Relaxed structures from a DFT study of interstitial Cl in amorphous Ga-Zn oxide (Ga:Zn = 1:2)

They can include metastable forms and reference structures, such as a clean host or a free molecule. Learned potentials proposed many of the starting structures, and made any amorphous part.

A periodic cell (ClGa24O84Zn48, charge -1), relaxed in r2SCAN:
157
Lattice="12.5407 0 0 0 12.5407 0 0 0 12.5407" pbc="T T T"
Zn 11.221 7.178 0.01
O 6.97 11.536 0.034
O 11.831 0.621 0.082
Zn 2.128 11.063 0.057
Ga 7.25 7.721 0.196
O 6.844 3.076 0.388
O 0.37 10.306 0.406
O 8.913 1.224 0.53
Zn 1.003 3.912 0.579
Ga 5.594 10.469 0.572
O 9.631 6.419 0.876
O 4.535 1.477 1.01
Ga 10.17 4.663 0.959
O 1.931 5.592 1.029
O 10.006 10.871 1.035
Ga 11.684 11.545 1.01
Zn 2.674 1.056 1.194
Zn 7.086 4.784 1.268
Zn 8.4 11.906 1.255
Ga 3.214 6.914 1.352
O 11.884 4.458 1.601
Zn 12.107 1.688 1.731
O 12.21 7.354 1.671
Zn 0.711 8.92 1.701
O 1.416 2.424 1.912
O 7.384 7.931 2.051
O 2.566 8.418 2.111
Ga 8.896 2.024 2.179
O 8.901 3.9 2.156
O 2.444 11.886 2.158
O 4.757 6.69 2.344
O 5.309 10.007 2.322
Zn 5.398 2.088 2.63
Ga 0.204 5.858 2.579
Zn 9.223 7.305 2.648
O 12.247 12.293 2.636
O 4.112 3.625 2.734
O 10.545 1.691 2.928
Ga 5.747 8.274 2.881
O 7.296 1.659 3.02
O 6.63 4.824 3.142
Zn 4.077 11.266 3.079
Ga 2.342 3.366 3.248
O 7.997 11.379 3.162
Ga 4.865 5.156 3.436
O 10.041 8.826 3.469
O 0.586 9.734 3.489
O 1.49 4.932 3.578
Ga 1.234 11.477 3.553
O 5.096 0.252 3.793
Ga 8.24 4.501 3.937
Ga 6.953 0.097 3.975
Zn 2.389 8.893 3.981
O 9.258 5.961 4.077
Ga 11.205 0.413 4.166
Ga 9.075 10.19 4.163
O 12.255 6.638 4.317
Zn 11.767 8.554 4.256
O 2.864 10.745 4.535
O 5.308 8.384 4.651
O 2.547 2.455 4.847
O 10.34 11.404 4.859
O 4.078 5.467 5.018
O 0.422 12.393 5.039
Zn 4.113 1.126 5.246
Zn 1.377 5.922 5.249
Zn 10.706 5.984 5.344
O 5.273 2.64 5.439
O 8.243 3.395 5.391
O 2.209 7.734 5.517
O 8.166 9.611 5.636
O 7.426 0.513 5.703
O 10.688 1.319 5.719
Zn 4.209 7.245 5.754
Zn 1.293 1.353 5.892
Zn 3.693 3.82 5.966
Zn 6.272 9.43 6.001
Ga 6.914 2.304 6.11
O 11.456 4.357 6.115
O 12.222 9.132 6.144
Zn 9.39 0.023 6.249
Zn 10.057 3.026 6.199
Zn 11.957 11.034 6.17
Zn 3.389 11.074 6.365
O 2.976 0.468 6.695
O 1.814 4.814 6.824
O 5.355 10.981 6.824
Ga 1.368 8.604 6.94
O 9.987 6.814 6.985
Zn 8.583 8.217 7.005
Ga 0.21 3.949 7.355
O 0.569 2.161 7.455
O 6.718 8.136 7.452
O 2.19 10.1 7.537
O 3.913 7.274 7.644
Zn 11.242 8.193 7.611
Zn 6.877 12.05 7.619
Cl 5.049 4.431 7.876
O 11.419 11.604 7.897
O 8.734 12.098 7.921
O 6.781 1.84 7.968
O 9.438 3.353 8.035
Zn 2.967 5.727 8.169
O 0.465 7.637 8.228
Zn 10.011 5.231 8.279
Zn 12.022 0.816 8.411
Ga 2.659 0.813 8.512
O 9.754 9.161 8.502
Ga 5.452 7.551 8.615
Zn 4.908 10.661 8.722
Ga 9.91 11.016 8.81
O 11.91 4.625 8.923
Ga 8.216 2.488 9.019
O 3.33 2.355 9.154
Zn 5.278 2.439 9.207
O 1.143 0.111 9.302
Zn 1.907 10.824 9.325
O 3.66 11.959 9.308
Zn 0.37 6.184 9.477
O 6.654 11.216 9.554
O 4.972 9.017 9.681
O 9.322 6.119 9.828
O 2.208 5.385 9.858
O 5.947 6.386 9.894
O 11.437 1.613 10.072
Zn 9.613 7.94 10.077
O 7.425 3.616 10.283
Zn 7.611 5.542 10.364
O 8.502 1.321 10.476
Zn 2.58 3.55 10.466
Zn 11.512 3.479 10.521
Zn 6.736 9.561 10.561
O 9.888 11.369 10.596
O 1.977 9.644 10.829
Zn 7.074 0.007 10.872
O 5.49 1.319 10.853
Zn 4.003 0.035 11.135
Zn 0.628 1.116 11.092
Zn 0.294 8.9 11.145
Zn 10.267 0.604 11.278
O 0.213 6.849 11.295
O 10.963 8.685 11.315
Zn 3.826 8.938 11.272
O 0.848 3.194 11.378
Zn 4.974 5.758 11.417
O 8.249 8.646 11.421
O 4.224 3.964 11.567
Zn 1.956 6.173 11.636
Ga 8.304 2.697 11.799
O 2.24 0.416 11.948
O 9.963 3.664 11.946
Zn 9.665 9.995 11.916
O 3.625 7.117 12.069
Ga 5.203 2.567 12.236
O 4.056 10.859 12.187
O 5.808 8.822 12.302
O 6.837 5.968 12.357

A periodic cell (ClGa24O84Zn48, charge -1), relaxed in HSE06:
157
Lattice="12.5407 0 0 0 12.5407 0 0 0 12.5407" pbc="T T T"
Zn 11.236 7.178 0.026
Zn 2.118 11.068 0.033
O 6.962 11.54 0.042
O 11.837 0.602 0.084
Ga 7.242 7.736 0.195
O 6.851 3.079 0.385
O 0.372 10.296 0.418
O 8.911 1.228 0.542
Zn 1.007 3.915 0.597
Ga 5.589 10.473 0.572
O 9.651 6.41 0.897
O 4.533 1.5 1.002
Ga 10.171 4.657 0.975
O 1.982 5.566 0.994
O 10.003 10.874 1.022
Ga 11.682 11.531 1.012
Zn 2.678 1.056 1.193
Zn 7.09 4.787 1.26
Ga 3.216 6.909 1.344
Zn 8.397 11.903 1.259
O 11.883 4.462 1.614
Zn 12.114 1.659 1.737
O 12.249 7.34 1.671
Zn 0.734 8.916 1.713
O 1.416 2.424 1.922
O 7.369 7.939 2.046
O 2.579 8.404 2.122
Ga 8.902 2.026 2.186
O 8.904 3.896 2.171
O 2.438 11.897 2.168
O 4.756 6.689 2.34
O 5.298 10.009 2.316
Zn 5.404 2.087 2.62
Ga 0.168 5.852 2.609
O 12.236 12.277 2.638
O 4.109 3.624 2.749
Zn 9.199 7.305 2.661
O 10.549 1.679 2.926
Ga 5.733 8.278 2.875
O 7.303 1.66 3.021
O 6.624 4.823 3.132
Zn 4.074 11.275 3.081
Ga 2.339 3.376 3.248
O 7.995 11.388 3.175
Ga 4.864 5.159 3.426
O 10.034 8.829 3.468
O 0.592 9.733 3.494
O 1.491 4.947 3.563
Ga 1.23 11.477 3.552
O 5.101 0.258 3.792
Ga 8.221 4.497 3.939
Ga 6.953 0.109 3.979
Zn 2.394 8.899 3.987
O 9.229 5.958 4.085
Ga 11.199 0.407 4.168
Ga 9.071 10.19 4.163
O 12.232 6.632 4.327
Zn 11.764 8.559 4.252
O 2.861 10.752 4.534
O 5.298 8.382 4.643
O 2.544 2.466 4.844
O 10.337 11.399 4.857
O 4.084 5.465 5.008
O 0.417 12.401 5.028
Zn 4.109 1.137 5.238
Zn 1.372 5.926 5.245
Zn 10.68 5.971 5.348
O 8.229 3.397 5.393
O 5.275 2.634 5.462
O 2.203 7.735 5.519
O 8.164 9.6 5.627
O 7.415 0.52 5.706
O 10.664 1.312 5.708
Zn 4.207 7.235 5.752
Zn 1.294 1.358 5.888
Zn 3.706 3.822 5.955
Zn 6.273 9.414 5.996
Ga 6.915 2.306 6.125
O 11.443 4.352 6.117
O 12.224 9.139 6.142
Zn 9.374 0.015 6.238
Zn 10.049 3.019 6.202
Zn 11.951 11.042 6.167
Zn 3.387 11.074 6.366
O 2.975 0.47 6.691
O 1.793 4.822 6.822
O 5.354 10.966 6.828
Ga 1.362 8.604 6.937
O 9.984 6.814 6.984
Zn 8.579 8.215 7.008
O 0.552 2.168 7.439
Ga 0.199 3.953 7.352
O 6.715 8.121 7.447
O 2.193 10.091 7.532
O 3.92 7.263 7.642
Zn 11.243 8.189 7.596
Zn 6.879 12.033 7.624
Cl 5.045 4.43 7.871
O 11.425 11.608 7.897
O 8.735 12.06 7.904
O 6.791 1.853 7.978
O 9.43 3.353 8.037
Zn 2.965 5.717 8.158
O 0.464 7.639 8.222
Zn 10.008 5.231 8.284
Zn 12.032 0.821 8.418
Ga 2.668 0.81 8.507
O 9.765 9.156 8.501
Ga 5.453 7.542 8.61
Zn 4.909 10.654 8.725
Ga 9.921 11.008 8.801
O 11.914 4.628 8.924
Ga 8.217 2.497 9.033
O 3.331 2.35 9.147
Zn 5.276 2.439 9.207
O 1.154 0.123 9.3
Zn 1.906 10.83 9.31
O 3.662 11.958 9.301
Zn 0.379 6.187 9.477
O 6.645 11.225 9.56
O 4.978 9.006 9.676
O 9.316 6.128 9.821
O 2.212 5.386 9.852
O 5.948 6.374 9.881
O 11.443 1.616 10.079
Zn 9.609 7.945 10.085
O 7.445 3.617 10.299
Zn 7.613 5.544 10.367
O 8.506 1.326 10.483
Zn 11.532 3.478 10.527
Zn 2.591 3.553 10.465
Zn 6.729 9.567 10.563
O 9.899 11.364 10.582
O 1.968 9.667 10.826
Zn 7.072 0.014 10.879
O 5.488 1.322 10.854
Zn 4.001 0.035 11.13
Zn 0.631 1.123 11.098
Zn 0.296 8.895 11.152
Zn 10.275 0.595 11.269
O 0.23 6.86 11.293
O 10.961 8.674 11.327
Zn 3.822 8.951 11.262
O 0.859 3.198 11.389
Zn 4.977 5.772 11.413
O 8.243 8.652 11.423
O 4.245 3.965 11.549
Zn 1.972 6.175 11.628
Ga 8.318 2.696 11.809
O 2.244 0.418 11.949
Zn 9.672 9.995 11.905
O 9.969 3.664 11.963
O 3.632 7.135 12.067
Ga 5.214 2.575 12.229
O 4.056 10.861 12.186
O 5.811 8.837 12.299
O 6.841 5.985 12.359
